Relaxed structures from a DFT study of these cases:
- Mg on In's site with added H near the interface of amorphous HfO2 on amorphous In2O3
- Mg on In's site near the interface of amorphous HfO2 on amorphous In2O3

They can include metastable forms and reference structures, such as a clean host or a free molecule. Learned potentials proposed many of the starting structures, and made any amorphous part.

A periodic cell (Hf40In51MgO158, charge +2, net moment 1 μB), relaxed in HSE06:
250
Lattice="11 0 0 0 11 0 0 0 26.2338" pbc="T T T"
O 10.86 9.454 0.08
Hf 5.523 5.469 0.328
O 9.508 7.149 0.342
Hf 7.696 8.092 0.266
O 5.819 9.422 0.281
O 10.988 4.476 0.447
In 1.822 5.561 0.509
O 1.057 0.783 0.584
O 3.836 6.417 0.611
In 9.824 0.192 0.657
O 7.755 0.787 0.76
O 2.704 3.603 1.006
O 2.715 9.596 1.183
In 0.758 2.779 1.314
In 5.776 0.282 1.448
In 4.329 8.29 1.409
O 3.824 1.243 1.665
O 6.441 7.111 1.665
O 8.561 9.226 1.816
O 9.895 1.91 1.954
In 7.943 2.819 2.049
In 10.598 8.334 1.978
O 5.641 4.494 2.068
O 1.399 7.131 2.099
In 2.114 0.152 2.475
O 6.179 1.912 2.736
O 8.412 4.765 2.704
In 4.274 3.02 2.781
O 1.099 5.05 2.907
O 0.243 10.121 3.072
O 1.366 2.035 3.243
O 5.606 10.072 3.227
In 6.711 5.785 3.334
O 4.146 7.611 3.382
In 7.424 9.092 3.518
In 10.147 5.315 3.618
O 10.059 7.425 3.846
In 2.44 6.495 3.884
In 10.296 1.588 3.997
O 8.287 2.2 4.237
O 3.583 4.527 4.22
O 2.625 10.69 4.546
O 7.201 7.371 4.598
In 6.351 0.988 4.705
In 1.722 3.625 4.651
O 4.374 2.061 4.755
O 10.628 3.547 4.802
In 4.156 9.168 4.792
O 7.885 10.497 4.946
In 0.79 9.697 5.069
O 6.453 4.841 5.278
O 2.221 8.13 5.316
O 9.194 5.428 5.628
O 1.456 5.609 5.645
O 10.65 0.546 5.709
In 8.253 3.536 5.821
In 9.232 7.458 5.842
In 4.84 3.703 6.006
O 5.062 10.679 6.08
In 3.243 0.898 6.256
O 6.653 2.297 6.43
O 1.838 2.593 6.46
In 6.254 6.556 6.503
O 4.668 7.953 6.516
O 10.414 9.027 6.515
In 8.926 10.565 6.715
In 10.861 4.882 6.9
In 2.707 6.808 7.029
O 7.641 8.083 7.119
O 4.461 5.404 7.354
In 0.323 1.638 7.539
O 9.639 3.225 7.521
O 4.181 2.392 7.613
O 1.856 10.99 7.666
In 5.638 9.363 7.836
O 10.067 6.539 8.006
In 5.975 1.348 8.228
O 1.605 5.048 8.196
O 7.374 10.732 8.154
O 10.087 0.22 8.39
O 7.344 5.473 8.391
O 1.659 7.768 8.52
In 0.476 9.467 8.592
In 2.873 3.561 8.713
O 4.599 10.866 8.857
In 8.315 7.359 8.987
O 5.845 7.836 9.251
O 1.427 2.189 9.41
O 6.614 2.853 9.407
In 5.549 5.69 9.406
In 8.5 3.8 9.456
In 0.556 6.21 9.556
In 2.813 0.446 9.725
O 9.635 8.988 9.676
In 8.714 0.024 10.015
O 4.187 4.302 10.128
O 10.286 4.602 10.156
O 1.456 10.085 10.438
O 9.362 1.991 10.66
O 6.732 0.346 10.789
O 8.024 7.28 11.024
In 0.3 2.948 11.088
O 3.7 1.665 11.209
In 5.499 2.828 11.186
O 3.388 7.401 11.176
Mg 5.284 8.018 11.171
O 0.407 7.152 11.364
O 7.474 4.15 11.464
O 5.624 6.09 11.501
O 1.686 4.638 11.601
In 9.653 8.294 11.775
In 1.906 8.62 11.822
O 6.742 1.122 12.037
In 3.614 5.475 11.956
O 8.864 10.27 12.071
In 8.415 2.652 12.491
In 7.491 5.972 12.542
O 0.884 1.578 12.768
In 0.142 5.563 12.83
O 10.243 3.711 12.939
O 5.706 8.795 12.925
O 4.565 3.649 12.975
In 2.91 2.302 13.072
O 0.179 9.024 13.221
In 7.085 10.236 13.255
O 9.425 6.818 13.358
O 3.063 9.108 13.479
In 10.291 10.842 13.534
O 9.246 1.534 14.043
O 3.938 6.063 14.062
O 7.095 3.154 14.163
O 1.681 3.821 14.233
O 6.71 5.813 14.453
O 3.645 1.02 14.563
Hf 0.135 2.624 14.595
Hf 4.466 8.095 14.576
O 8.842 9.36 14.637
O 0.756 6.343 14.692
Hf 5.449 4.196 14.803
In 2.219 10.444 14.77
O 6.876 0.288 15.077
Hf 10.413 7.922 15.117
O 0.491 0.53 15.179
Hf 2.445 5.462 15.472
O 6.223 8.331 15.491
Hf 7.956 2.11 15.695
O 9.631 3.533 15.684
O 1.151 8.834 15.685
O 3.639 3.827 15.889
O 3.848 9.726 16.019
Hf 4.904 0.593 16.186
O 9.152 6.419 16.193
O 3.344 7.182 16.218
O 5.913 2.528 16.321
Hf 7.113 6.768 16.347
Hf 8.079 9.945 16.486
O 9.159 0.689 16.614
O 0.907 2.468 16.602
O 5.739 5.27 16.648
O 9.903 8.993 16.93
Hf 9.357 4.687 17.302
Hf 2.304 8.531 17.308
Hf 0.118 0.808 17.424
O 1.823 5.04 17.355
O 6.278 10.72 17.443
O 8.037 3.16 17.54
O 3.612 1.102 17.599
Hf 2.595 3.103 17.639
O 7.478 8.314 17.642
O 1.402 10.341 17.938
Hf 6.25 3.944 18.023
O 0.772 7.43 18.111
O 7.631 5.579 18.241
O 4.411 3.385 18.562
O 10.637 4.437 18.756
O 8.537 10.2 18.834
O 1.5 1.652 18.945
Hf 10.12 8.566 18.944
O 10.07 1.528 19.044
O 3.194 9.003 19.148
Hf 6.573 9.626 19.095
Hf 1.252 5.788 19.339
Hf 2.915 0.108 19.391
O 5.821 7.831 19.491
O 2.139 3.857 19.624
O 3.177 6.215 19.635
O 9.018 7.226 19.883
O 4.964 10.693 19.896
Hf 0.235 2.906 20.133
O 6.13 4.436 20.091
Hf 7.133 6.371 20.233
O 10.547 9.929 20.347
Hf 8.951 0.519 20.437
Hf 4.094 3.636 20.529
Hf 4.019 7.654 20.542
O 7.22 1.75 20.619
O 0.444 7.458 20.589
O 3.674 1.66 20.784
O 7.19 10.193 21.056
O 0.292 4.893 21.163
O 1.975 10.686 21.233
O 9.611 2.413 21.348
O 8.44 5.098 21.288
Hf 5.629 0.728 21.518
O 5.453 6.593 21.551
Hf 7.451 3.448 21.846
Hf 0.86 9.072 21.807
Hf 9.895 6.505 21.856
O 1.113 2.44 21.99
O 3.193 4.652 22.008
O 7.807 7.512 22.042
O 5.378 2.815 22.14
O 2.763 8.036 22.078
O 9.295 0.073 22.399
O 10.005 8.472 22.685
Hf 2.498 1.038 22.828
O 4.278 10.914 22.761
Hf 8.028 9.506 22.909
Hf 1.315 4.41 22.999
O 6.468 4.733 23.219
O 0.689 6.435 23.155
Hf 10.246 1.721 23.281
Hf 6.445 6.758 23.402
O 8.218 2.696 23.509
O 6.792 0.245 23.56
Hf 4.446 4.328 23.626
O 6.134 8.784 23.638
O 0.835 0.524 23.788
O 3.039 2.752 23.85
O 1.137 8.968 23.896
O 10.776 3.589 24.009
O 9.289 6.2 23.958
O 4.543 6.364 24.04
Hf 2.601 7.255 24.04
O 2.473 5.163 24.52
Hf 5.028 10.262 24.56
Hf 10.448 7.817 24.743
O 8.554 8.945 24.837
O 3.148 0.379 24.923
O 9.405 1.07 25.043
O 3.506 8.864 24.959
Hf 7.468 1.681 25.107
In 9.419 4.626 25.331
O 6.872 6.518 25.447
O 4.979 3.844 25.528
O 5.513 1.067 25.639
O 1.249 7.259 25.64
Hf 1.784 10.044 25.595
In 3.61 2.187 25.917
O 7.888 3.474 26.177

A periodic cell (Hf40In52O158), relaxed in r2SCAN:
250
Lattice="11 0 0 0 11 0 0 0 26.2338" pbc="T T T"
O 10.868 9.466 0.026
O 9.525 7.083 0.22
Hf 7.708 8.113 0.228
O 5.892 9.419 0.181
Hf 5.536 5.464 0.313
O 0.046 4.553 0.397
O 1.082 0.82 0.576
In 1.824 5.705 0.602
O 3.889 6.471 0.563
In 9.885 0.241 0.661
O 7.769 0.819 0.769
O 2.754 3.669 1.016
O 2.817 9.643 1.118
In 5.765 0.271 1.409
In 0.793 2.915 1.447
In 4.397 8.303 1.52
O 3.82 1.251 1.63
O 6.482 7.132 1.655
O 8.619 9.195 1.748
O 9.914 1.99 1.933
In 10.687 8.306 1.944
O 5.654 4.468 2.036
In 7.92 2.822 2.056
O 1.453 7.216 2.094
In 2.125 0.137 2.449
O 6.152 1.873 2.733
O 8.389 4.771 2.711
In 4.249 3.013 2.78
O 1.035 4.719 2.948
O 5.505 9.847 3.02
O 0.181 10.185 3.038
O 1.373 1.942 3.308
In 6.649 5.778 3.345
O 4.203 7.402 3.431
In 7.418 9.037 3.43
In 10.151 5.274 3.638
In 2.338 6.425 3.807
O 10.055 7.417 3.813
In 10.287 1.493 3.966
O 8.266 2.127 4.204
O 3.579 4.463 4.249
O 2.637 10.613 4.51
O 7.177 7.364 4.609
In 6.382 0.981 4.722
In 1.675 3.567 4.686
O 4.392 1.972 4.751
In 4.138 9.044 4.767
O 10.532 3.438 4.937
O 7.866 10.433 4.893
In 0.767 9.641 5.026
O 6.47 4.776 5.269
O 2.19 8.08 5.284
O 9.173 5.441 5.641
O 1.401 5.579 5.617
O 10.659 0.507 5.728
In 8.311 3.482 5.804
In 9.167 7.485 5.777
In 4.844 3.633 5.987
O 5.083 10.58 6.033
In 3.248 0.819 6.225
O 6.704 2.248 6.469
O 1.891 2.593 6.527
In 6.253 6.487 6.509
O 4.626 7.845 6.523
O 10.409 8.988 6.528
In 8.92 10.544 6.693
In 10.823 4.893 6.914
In 2.686 6.769 7.003
O 7.595 8.097 7.133
O 4.438 5.258 7.408
In 0.314 1.635 7.542
O 4.21 2.261 7.624
O 9.639 3.209 7.608
O 1.879 10.964 7.689
In 5.649 9.322 7.759
O 10.049 6.539 8.065
O 1.58 5.057 8.199
O 7.395 10.708 8.188
In 5.997 1.315 8.281
O 10.103 0.187 8.403
O 7.398 5.444 8.411
In 2.874 3.538 8.583
O 1.709 7.779 8.55
In 0.477 9.449 8.572
In 8.288 7.359 9.005
O 4.652 10.754 8.952
O 5.819 7.711 9.159
O 1.441 2.182 9.421
O 6.556 2.907 9.45
In 5.564 5.45 9.375
In 8.538 3.801 9.459
In 0.56 6.251 9.557
In 2.815 0.417 9.711
O 9.635 8.943 9.698
In 8.711 0.017 9.997
O 4.106 4.204 10.172
O 10.294 4.676 10.278
O 1.388 10.116 10.499
O 9.368 1.991 10.667
O 6.707 0.33 10.844
In 0.322 2.964 11.063
O 7.799 7.522 11.113
In 5.445 8.108 11.149
In 5.427 2.718 11.212
O 3.423 7.428 11.214
O 3.677 1.537 11.318
O 0.443 7.176 11.4
O 7.551 4.21 11.451
O 5.627 6.011 11.502
O 1.712 4.597 11.696
In 9.65 8.307 11.772
In 1.916 8.653 11.856
In 3.615 5.448 11.966
O 6.758 1.127 12.126
O 8.92 10.31 12.067
In 8.414 2.679 12.494
In 7.532 5.975 12.567
O 0.862 1.574 12.756
In 0.127 5.554 12.814
O 4.569 3.64 13.008
O 10.251 3.694 12.978
In 2.888 2.321 13.115
O 5.759 8.819 13.065
O 9.418 6.814 13.32
O 0.153 9.047 13.273
In 7.202 10.263 13.325
In 10.475 10.997 13.295
O 3.081 9.086 13.537
O 9.222 1.514 14.044
O 3.962 6.049 14.107
O 7.091 3.239 14.169
O 1.661 3.791 14.294
O 6.725 5.896 14.49
O 3.628 1.032 14.61
Hf 0.096 2.629 14.645
O 0.747 6.366 14.675
Hf 4.444 8.092 14.704
O 8.723 9.264 14.678
Hf 5.427 4.265 14.819
In 2.217 10.443 14.833
O 6.863 0.341 15.114
Hf 10.426 7.992 15.107
O 0.469 0.528 15.165
Hf 2.408 5.464 15.486
Hf 7.935 2.163 15.692
O 9.615 3.588 15.678
O 6.164 8.365 15.678
O 1.189 8.796 15.693
O 3.632 3.849 15.907
O 3.845 9.73 16.069
Hf 4.897 0.617 16.206
O 9.214 6.486 16.219
O 5.903 2.56 16.334
O 3.328 7.167 16.272
Hf 7.154 6.803 16.377
Hf 8.083 10.014 16.495
O 9.131 0.769 16.615
O 0.858 2.45 16.64
O 5.732 5.325 16.666
O 10.014 9.25 16.892
Hf 9.369 4.723 17.314
O 1.753 5.04 17.341
Hf 0.09 0.757 17.428
Hf 2.264 8.503 17.374
O 6.245 10.684 17.45
O 8.037 3.196 17.546
O 3.636 1.152 17.626
Hf 2.565 3.11 17.657
O 7.735 8.328 17.692
O 1.501 10.382 17.867
Hf 6.239 3.974 18.022
O 0.679 7.448 18.112
O 7.64 5.61 18.226
O 4.388 3.442 18.55
O 10.612 4.444 18.782
Hf 9.968 8.585 18.848
O 8.495 10.3 18.812
O 10.069 1.539 19.042
O 1.492 1.646 18.96
Hf 6.564 9.638 19.113
O 3.166 9.016 19.182
Hf 2.917 0.121 19.396
Hf 1.21 5.806 19.373
O 5.823 7.814 19.379
O 2.124 3.873 19.621
O 3.146 6.255 19.559
O 9.029 7.189 19.881
O 4.962 10.683 19.905
Hf 0.233 2.907 20.146
O 6.128 4.444 20.082
Hf 7.131 6.377 20.228
O 10.528 9.895 20.246
Hf 8.934 0.561 20.429
Hf 4.092 3.631 20.531
Hf 4.025 7.646 20.517
O 7.201 1.759 20.578
O 0.475 7.41 20.615
O 3.668 1.669 20.765
O 7.193 10.2 21.04
O 0.293 4.89 21.178
O 1.937 10.717 21.215
O 9.579 2.455 21.337
O 8.439 5.094 21.261
Hf 5.628 0.732 21.545
O 5.47 6.625 21.516
Hf 0.854 9.069 21.746
Hf 7.456 3.448 21.825
Hf 9.889 6.499 21.846
O 1.094 2.446 21.99
O 3.191 4.682 21.972
O 7.802 7.542 21.985
O 2.768 8.024 22.037
O 5.372 2.811 22.136
O 9.322 0.089 22.367
O 10.008 8.496 22.629
O 4.25 10.901 22.73
Hf 2.473 1.037 22.848
Hf 8.038 9.523 22.884
Hf 1.308 4.416 23.035
O 6.465 4.746 23.171
O 0.641 6.435 23.202
Hf 10.225 1.76 23.295
Hf 6.508 6.76 23.4
O 6.777 0.269 23.497
O 8.188 2.685 23.485
Hf 4.441 4.362 23.611
O 6.15 8.789 23.594
O 0.811 0.574 23.82
O 2.996 2.789 23.825
O 1.156 9.015 23.819
O 9.195 6.248 23.876
O 10.726 3.642 23.996
O 4.581 6.393 23.995
Hf 2.632 7.281 24.012
O 2.506 5.203 24.495
Hf 5.044 10.262 24.543
Hf 10.471 7.848 24.686
O 8.572 8.967 24.794
O 3.148 0.398 24.888
O 3.533 8.886 24.885
O 9.38 1.074 25.027
Hf 7.459 1.731 25.124
In 9.41 4.783 25.401
O 6.898 6.502 25.433
O 4.989 3.848 25.489
O 5.514 1.083 25.607
O 1.296 7.361 25.599
Hf 1.804 10.034 25.589
In 3.565 2.209 25.913
O 7.878 3.521 26.154

A periodic cell (HHf40In51MgO158), relaxed in r2SCAN:
251
Lattice="11 0 0 0 11 0 0 0 26.2338" pbc="T T T"
O 10.889 9.501 0.018
Hf 7.719 8.171 0.2
O 5.853 9.492 0.24
Hf 5.511 5.519 0.284
O 9.525 7.166 0.261
O 10.99 4.59 0.4
In 9.85 0.247 0.613
O 1.082 0.842 0.564
In 1.782 5.73 0.606
O 3.849 6.506 0.558
O 7.743 0.875 0.738
O 2.723 3.7 0.989
O 2.802 9.679 1.125
In 5.74 0.362 1.378
In 0.77 2.925 1.402
In 4.356 8.331 1.46
O 3.787 1.283 1.585
O 6.48 7.269 1.678
O 8.653 9.339 1.68
O 9.918 1.997 1.865
In 10.683 8.35 1.912
In 7.941 2.861 2.016
O 5.563 4.635 2.058
O 1.454 7.27 2.114
In 2.131 0.159 2.45
O 6.104 2.042 2.629
In 4.187 3.082 2.681
O 1.007 4.77 2.892
O 8.277 4.728 2.974
O 0.18 10.217 3.075
O 5.608 10.15 3.189
O 1.377 1.966 3.279
In 7.445 9.111 3.328
In 6.533 5.909 3.403
O 4.218 7.506 3.423
In 10.149 5.358 3.625
In 2.341 6.446 3.797
O 9.964 7.479 3.756
In 10.299 1.406 3.88
O 8.257 1.961 4.065
O 3.487 4.495 4.171
In 6.342 0.922 4.54
O 7.104 7.527 4.547
O 2.655 10.551 4.498
O 4.346 1.955 4.625
O 10.411 3.413 4.735
In 1.552 3.611 4.659
In 4.196 9.024 4.88
O 7.868 10.382 4.924
In 0.773 9.591 5.043
O 6.416 4.923 5.335
O 2.22 8.044 5.312
In 8.318 3.536 5.5
O 1.234 5.591 5.559
O 10.713 0.491 5.689
O 9.195 5.49 5.669
In 8.925 7.53 5.69
In 4.779 3.666 5.79
In 3.196 0.855 6.131
O 5.06 10.625 6.149
O 6.696 2.345 6.196
O 1.845 2.566 6.433
O 10.33 8.911 6.472
In 8.987 10.6 6.638
O 4.608 7.86 6.695
In 10.721 4.983 7.04
In 6.053 6.28 6.97
In 2.618 6.707 7.003
O 4.189 5.174 7.199
O 7.489 7.866 7.206
O 4.219 2.325 7.445
O 9.605 3.129 7.421
In 0.341 1.617 7.529
O 1.893 10.892 7.603
In 5.712 9.345 7.837
In 6.026 1.384 7.894
O 7.427 10.796 8.039
O 1.563 5.03 8.129
O 10.007 6.489 8.322
O 10.155 0.133 8.374
In 2.962 3.601 8.525
O 7.19 5.263 8.582
O 1.668 7.689 8.56
In 0.38 9.286 8.576
O 4.729 0.03 9.049
In 8.183 7.261 9.147
In 8.692 3.547 9.35
O 1.508 2.159 9.355
O 6.087 8.152 9.462
In 2.673 0.343 9.614
O 6.646 2.449 9.59
In 0.673 6.085 9.706
O 9.572 8.907 9.699
O 10.478 4.351 9.94
In 8.754 10.898 9.993
O 4.039 4.128 10.181
In 6.019 4.524 10.174
H 6.546 9.466 10.21
O 1.373 9.96 10.429
O 9.352 1.859 10.636
O 6.824 10.262 10.764
In 5.549 0.99 10.89
In 0.363 2.882 11.101
O 7.962 7.307 11.234
O 7.843 4.283 11.28
O 3.501 7.33 11.284
Mg 5.471 7.764 11.309
O 3.566 1.144 11.377
O 1.643 4.689 11.548
O 0.436 7.138 11.454
O 5.713 5.855 11.754
In 9.694 8.287 11.83
In 1.997 8.573 11.867
In 3.626 5.353 11.973
O 9.043 10.312 12.076
In 8.288 2.621 12.446
O 6.738 1.208 12.519
In 7.658 5.897 12.742
O 0.928 1.588 12.772
O 10.222 3.694 12.88
In 0.216 5.518 12.958
In 2.99 2.247 13.083
O 4.449 3.67 13.13
O 5.801 8.7 13.093
In 7.181 10.248 13.222
O 0.232 9.042 13.298
In 10.431 10.956 13.441
O 9.51 6.808 13.455
O 3.126 9.061 13.557
O 9.262 1.595 14.038
O 7.213 3.523 14.178
O 1.606 3.938 14.238
O 3.999 6.079 14.17
O 3.641 1.017 14.619
Hf 0.121 2.67 14.615
O 6.697 6.065 14.577
Hf 4.575 8.105 14.666
O 8.793 9.365 14.654
Hf 5.398 4.342 14.799
O 0.797 6.439 14.755
In 2.253 10.423 14.823
O 6.896 0.368 15.146
Hf 10.453 8.023 15.131
O 0.516 0.558 15.174
Hf 2.453 5.533 15.535
Hf 7.938 2.226 15.625
O 9.685 3.664 15.661
O 1.208 8.835 15.731
O 6.238 8.475 15.795
O 3.601 3.87 15.936
O 3.889 9.76 16.075
Hf 4.93 0.631 16.195
O 5.906 2.622 16.261
O 9.226 6.553 16.279
O 3.374 7.203 16.33
Hf 7.153 6.856 16.449
Hf 8.081 10.082 16.48
O 9.141 0.842 16.595
O 0.892 2.475 16.618
O 5.71 5.375 16.709
O 10.043 9.365 16.895
Hf 9.399 4.758 17.301
Hf 0.102 0.779 17.403
O 1.764 5.083 17.385
Hf 2.301 8.536 17.382
O 8.047 3.246 17.487
O 6.259 10.735 17.484
O 3.67 1.183 17.632
Hf 2.58 3.139 17.647
O 7.827 8.382 17.769
O 1.536 10.427 17.873
Hf 6.246 4.002 18.003
O 0.684 7.504 18.145
O 7.653 5.631 18.253
O 4.407 3.456 18.56
O 10.622 4.471 18.795
Hf 9.93 8.627 18.806
O 8.495 10.386 18.817
O 10.088 1.571 19.039
O 1.504 1.681 18.959
Hf 6.582 9.681 19.122
O 3.179 9.043 19.215
Hf 2.933 0.161 19.37
Hf 1.226 5.841 19.375
O 5.843 7.843 19.39
O 2.137 3.9 19.642
O 3.172 6.264 19.598
O 9.083 7.186 19.897
O 4.972 10.729 19.906
Hf 0.249 2.938 20.132
O 6.144 4.476 20.089
Hf 7.158 6.408 20.215
O 10.52 9.897 20.243
Hf 8.951 0.603 20.421
Hf 4.096 3.679 20.525
Hf 4.043 7.673 20.53
O 7.214 1.797 20.585
O 0.536 7.415 20.673
O 3.676 1.71 20.785
O 7.194 10.24 21.055
O 0.299 4.916 21.195
O 1.945 10.75 21.214
O 9.59 2.493 21.337
O 8.438 5.138 21.298
Hf 5.63 0.778 21.528
O 5.499 6.651 21.541
Hf 0.864 9.1 21.734
Hf 7.462 3.485 21.822
Hf 9.914 6.533 21.838
O 1.098 2.469 21.996
O 3.206 4.727 21.991
O 7.819 7.602 21.981
O 5.383 2.854 22.147
O 2.805 8.049 22.072
O 9.342 0.119 22.363
O 10.028 8.526 22.642
O 4.271 10.921 22.725
Hf 2.483 1.059 22.82
Hf 8.059 9.559 22.875
Hf 1.325 4.447 23.03
O 6.486 4.766 23.216
O 0.627 6.447 23.247
Hf 10.246 1.783 23.275
Hf 6.547 6.783 23.392
O 6.798 0.308 23.509
O 8.221 2.753 23.495
Hf 4.458 4.394 23.61
O 6.187 8.813 23.652
O 0.826 0.59 23.818
O 3.005 2.819 23.817
O 1.174 9.03 23.826
O 9.167 6.292 23.89
O 10.756 3.653 24.006
O 4.616 6.415 24.042
Hf 2.654 7.306 24.031
O 2.515 5.232 24.507
Hf 5.051 10.3 24.53
Hf 10.485 7.872 24.686
O 8.603 9.03 24.799
O 3.154 0.421 24.865
O 3.549 8.911 24.917
O 9.376 1.107 25.006
Hf 7.452 1.761 25.089
In 9.402 4.756 25.319
O 4.976 3.883 25.512
O 6.908 6.556 25.457
O 5.499 1.136 25.571
O 1.296 7.388 25.618
Hf 1.804 10.078 25.564
In 3.543 2.241 25.872
O 7.867 3.572 26.161

A periodic cell (HHf40In51MgO158, charge +1, net moment 1 μB), relaxed in r2SCAN:
251
Lattice="11 0 0 0 11 0 0 0 26.2338" pbc="T T T"
O 10.869 9.482 0.017
Hf 7.704 8.14 0.199
O 5.83 9.489 0.248
Hf 5.551 5.495 0.327
O 9.509 7.165 0.293
O 10.958 4.552 0.449
In 1.823 5.629 0.501
In 9.781 0.205 0.607
O 1.059 0.796 0.553
O 3.861 6.458 0.573
O 7.713 0.872 0.715
O 2.689 3.651 0.983
O 2.708 9.578 1.179
In 0.735 2.813 1.278
In 5.738 0.359 1.382
In 4.368 8.314 1.42
O 3.778 1.255 1.584
O 6.457 7.223 1.64
O 8.637 9.372 1.658
O 9.879 1.956 1.86
In 10.653 8.383 1.905
In 7.924 2.911 2.031
O 5.565 4.624 2.109
O 1.464 7.211 2.091
In 2.121 0.165 2.454
O 6.106 2.034 2.622
In 4.18 3.072 2.689
O 8.248 4.807 2.94
O 1.074 5.085 2.86
O 0.207 10.207 3.073
O 1.377 2.053 3.213
O 5.615 10.182 3.212
In 7.482 9.219 3.346
In 6.495 5.97 3.448
O 4.257 7.555 3.417
In 10.12 5.401 3.572
O 10.027 7.511 3.738
In 10.28 1.473 3.89
In 2.444 6.499 3.875
O 8.254 2.096 4.09
O 3.495 4.541 4.164
O 7.179 7.604 4.498
O 2.68 10.61 4.488
In 6.344 0.998 4.562
O 4.346 2.05 4.631
O 10.469 3.506 4.602
In 1.58 3.664 4.645
In 4.258 9.113 4.876
O 7.931 10.509 4.898
In 0.808 9.656 5.068
O 2.249 8.1 5.316
O 6.43 5.058 5.412
In 8.305 3.633 5.543
O 1.308 5.617 5.598
O 10.698 0.519 5.668
O 9.271 5.521 5.664
In 8.971 7.55 5.657
In 4.81 3.761 5.814
In 3.209 0.915 6.125
O 5.116 10.747 6.134
O 6.681 2.437 6.204
O 1.808 2.581 6.405
O 10.389 8.922 6.479
O 4.629 7.97 6.652
In 8.988 10.571 6.662
In 2.646 6.763 7.027
In 10.778 4.993 7.053
O 4.197 5.236 7.237
In 6.029 6.395 7.172
O 7.617 7.94 7.191
O 4.203 2.377 7.445
O 9.637 3.148 7.365
In 0.328 1.601 7.525
O 1.878 10.899 7.556
In 6 1.39 7.844
In 5.747 9.344 7.95
O 7.405 10.8 8.051
O 1.59 5.06 8.158
O 10.134 6.539 8.325
O 10.128 0.119 8.387
In 2.964 3.62 8.551
O 7.324 5.172 8.57
In 0.367 9.245 8.584
O 1.799 7.713 8.673
O 4.699 10.98 8.952
In 8.277 7.199 9.094
O 5.937 7.62 9.121
O 1.508 2.167 9.343
In 8.668 3.496 9.32
In 2.663 0.344 9.558
O 6.615 2.442 9.557
O 9.569 8.886 9.704
In 0.699 6.042 9.77
O 10.46 4.319 9.915
In 8.634 10.828 10.005
H 3.223 7.513 10.113
O 4.041 4.218 10.181
In 6.029 4.585 10.152
O 1.345 9.998 10.397
O 9.296 1.835 10.617
In 5.61 0.844 10.799
O 6.699 10.044 10.766
In 0.334 2.857 11.093
O 3.471 7.533 11.058
Mg 5.884 8.005 11.116
O 7.903 7.336 11.174
O 3.631 1.107 11.277
O 7.796 4.319 11.306
O 1.655 4.819 11.512
O 0.423 7.19 11.467
O 5.661 6.009 11.675
In 9.644 8.292 11.832
In 1.883 8.694 11.91
In 3.656 5.412 11.969
O 8.996 10.309 12.083
In 8.257 2.635 12.422
O 6.685 1.25 12.491
In 7.57 5.936 12.739
O 1.044 1.694 12.761
O 10.214 3.698 12.84
In 3.099 2.19 12.971
In 0.193 5.532 12.974
O 4.448 3.706 13.122
O 5.806 8.651 13.086
In 7.078 10.277 13.125
O 0.186 9.048 13.322
O 9.447 6.804 13.426
O 3.117 9.047 13.515
In 10.194 10.838 13.677
O 9.249 1.637 14.017
O 3.879 6.141 14.071
O 7.206 3.537 14.2
O 1.535 4.062 14.243
O 3.664 1.004 14.575
Hf 0.155 2.678 14.553
O 6.565 6.091 14.566
Hf 4.589 8.093 14.636
O 8.784 9.383 14.64
Hf 5.386 4.308 14.819
O 0.741 6.471 14.787
In 2.245 10.435 14.781
O 6.885 0.36 15.127
O 0.513 0.569 15.147
Hf 10.432 8.002 15.164
Hf 2.419 5.548 15.516
Hf 7.938 2.218 15.619
O 9.695 3.637 15.656
O 1.192 8.868 15.719
O 6.254 8.487 15.788
O 3.578 3.886 15.916
O 3.876 9.76 16.037
Hf 4.923 0.622 16.179
O 5.892 2.614 16.256
O 9.163 6.524 16.251
O 3.385 7.204 16.314
Hf 7.116 6.846 16.468
Hf 8.037 10.056 16.48
O 9.145 0.802 16.561
O 0.92 2.478 16.578
O 5.699 5.347 16.723
O 9.992 9.286 16.881
Hf 9.388 4.736 17.281
Hf 2.301 8.547 17.349
Hf 0.108 0.814 17.389
O 1.756 5.091 17.382
O 8.043 3.224 17.484
O 6.242 10.733 17.484
O 3.653 1.174 17.612
Hf 2.575 3.155 17.636
O 7.786 8.364 17.785
O 1.495 10.43 17.879
Hf 6.246 3.98 18.017
O 0.681 7.506 18.12
O 7.642 5.612 18.263
O 4.4 3.443 18.559
O 10.613 4.469 18.782
Hf 9.93 8.623 18.818
O 8.486 10.376 18.806
O 1.494 1.698 18.943
O 10.074 1.575 19.027
Hf 6.569 9.677 19.125
O 3.171 9.052 19.185
Hf 2.918 0.166 19.356
Hf 1.215 5.846 19.355
O 5.824 7.843 19.388
O 2.127 3.908 19.642
O 3.156 6.266 19.602
O 9.064 7.192 19.904
O 4.956 10.725 19.91
Hf 0.234 2.944 20.123
O 6.129 4.468 20.098
Hf 7.142 6.403 20.212
O 10.499 9.907 20.257
Hf 8.946 0.594 20.415
Hf 4.08 3.681 20.524
Hf 4.022 7.689 20.515
O 7.204 1.794 20.589
O 0.509 7.432 20.649
O 3.665 1.711 20.782
O 7.186 10.235 21.056
O 0.28 4.917 21.19
O 1.932 10.75 21.204
O 9.585 2.484 21.336
O 8.427 5.136 21.297
Hf 5.618 0.779 21.524
O 5.475 6.654 21.523
Hf 0.847 9.104 21.735
Hf 7.449 3.486 21.825
Hf 9.905 6.531 21.832
O 1.091 2.471 21.991
O 3.194 4.721 22.005
O 7.806 7.588 21.999
O 2.788 8.069 22.063
O 5.372 2.85 22.155
O 9.323 0.117 22.369
O 10.017 8.519 22.649
O 4.259 10.925 22.73
Hf 2.47 1.055 22.811
Hf 8.049 9.552 22.877
Hf 1.317 4.441 23.013
O 6.467 4.772 23.213
O 0.656 6.453 23.219
Hf 10.238 1.776 23.27
Hf 6.484 6.794 23.374
O 6.79 0.311 23.516
O 8.224 2.779 23.508
Hf 4.452 4.379 23.617
O 6.163 8.823 23.646
O 0.814 0.576 23.802
O 3.008 2.801 23.82
O 1.158 9.016 23.84
O 9.219 6.27 23.91
O 10.775 3.635 24.028
O 4.563 6.417 23.997
Hf 2.629 7.299 24.011
O 2.487 5.211 24.531
Hf 5.032 10.3 24.527
Hf 10.472 7.854 24.69
O 8.587 9.011 24.803
O 3.134 0.398 24.883
O 3.53 8.893 24.939
O 9.367 1.117 25.011
Hf 7.435 1.76 25.08
In 9.392 4.715 25.312
O 6.887 6.552 25.427
O 4.967 3.886 25.527
O 5.481 1.134 25.565
O 1.277 7.351 25.633
Hf 1.789 10.052 25.566
In 3.563 2.223 25.863
O 7.832 3.587 26.176
